Relaxed structures: P42/mnm TaO2(100) on C2/c Nb2O5(100)

2 cells of TaO2(100) on 1 of Nb2O5(100), with [010] along [010]; the film is strained by −1.6% and −2.8% in the plane and +2.6% along its normal. The learned potential PET-MAD placed the film on the substrate, for up to three pairs of terminations. DFT then relaxed up to 6 Å on each side of the interface, with the rest of the substrate held and the rest of the film rigid, and the same atoms of each slab alone.

The interface (12 Nb, 50 O and 10 Ta atoms), relaxed in r2SCAN+rVV10:
72
Lattice="4.868 0 0 0 5.5447 0 0 0 44.8" pbc="T T F"
O 4.728 2.349 7.083
O 0.142 5.122 7.086
Nb 3.782 0.767 7.884
O 2.331 2.125 7.868
Nb 1.077 3.539 7.883
O 2.537 4.896 7.866
O 4.353 0.87 9.675
O 0.513 3.641 9.675
O 2.152 0.005 11.011
O 2.714 2.777 11.011
Nb 3.685 1.32 11.412
Nb 1.184 4.093 11.413
O 0.352 2.2 12.218
O 4.516 4.972 12.218
O 2.786 1.142 13.31
O 2.082 3.915 13.31
Nb 1.259 2.033 14.125
Nb 3.609 4.805 14.125
O 0.276 0.571 14.508
O 4.592 3.344 14.508
O 1.948 2.5 15.847
O 2.92 5.272 15.847
O 4.592 1.657 17.186
O 0.276 4.429 17.186
Nb 3.609 0.195 17.569
Nb 1.259 2.967 17.569
O 2.082 1.086 18.384
O 2.786 3.858 18.384
O 4.531 0.032 19.486
O 0.355 2.78 19.478
Nb 3.693 3.686 20.254
Nb 1.165 0.924 20.351
O 2.706 2.233 20.673
O 2.181 5.012 20.674
O 4.5 4.107 21.952
O 0.513 1.328 22.116
O 2.605 0.32 23.249
O 2.341 3.088 23.274
Nb 3.683 4.475 23.623
Nb 1.293 1.711 23.861
O 0.039 0.144 24.75
O 4.809 2.883 24.725
O 2.789 4.334 25.478
O 2.458 1.512 25.558
Ta 3.822 0.257 26.429
Ta 3.734 2.876 26.488
O 0.14 1.602 27.435
O 0.076 4.301 27.39
O 2.578 0.121 27.982
O 2.506 2.921 28.013
Ta 1.324 4.358 28.936
Ta 1.371 1.456 28.982
O 0.138 0.149 29.965
O 0.203 2.907 29.97
O 2.591 1.554 30.524
O 2.594 4.293 30.494
Ta 3.78 0.15 31.48
Ta 3.78 2.922 31.48
O 0.051 1.535 32.52
O 0.051 4.308 32.52
O 2.523 0.143 33.044
O 2.523 2.916 33.044
Ta 1.329 1.531 34
Ta 1.329 4.304 34
O 0.114 0.145 35.008
O 0.114 2.917 35.008
O 2.39 1.535 35.746
O 2.39 4.308 35.746
Ta 3.714 0.15 36.42
Ta 3.714 2.923 36.42
O 4.149 1.536 37.703
O 4.149 4.309 37.703

The strained slab of P42/mnm TaO2(100) alone (20 O and 10 Ta atoms), relaxed in r2SCAN+rVV10:
30
Lattice="4.868 0 0 0 5.5447 0 0 0 25.6" pbc="T T F"
O 4.026 1.442 6.436
O 2.797 4.237 6.95
Ta 3.746 0.152 7.843
Ta 3.828 2.818 7.767
O 0.069 4.292 8.749
O 0.127 1.469 8.816
O 2.469 0.139 9.329
O 2.553 2.891 9.298
Ta 1.375 1.59 10.346
Ta 1.376 4.227 10.312
O 0.22 0.125 11.336
O 0.158 2.923 11.335
O 2.626 1.487 11.869
O 2.599 4.299 11.873
Ta 3.805 0.123 12.843
Ta 3.805 2.895 12.843
O 0.077 1.509 13.882
O 0.077 4.281 13.882
O 2.549 0.116 14.406
O 2.549 2.889 14.406
Ta 1.355 1.504 15.363
Ta 1.355 4.277 15.363
O 0.139 0.118 16.371
O 0.139 2.89 16.371
O 2.415 1.509 17.109
O 2.415 4.281 17.109
Ta 3.739 0.123 17.783
Ta 3.739 2.896 17.783
O 4.175 1.51 19.066
O 4.175 4.282 19.066
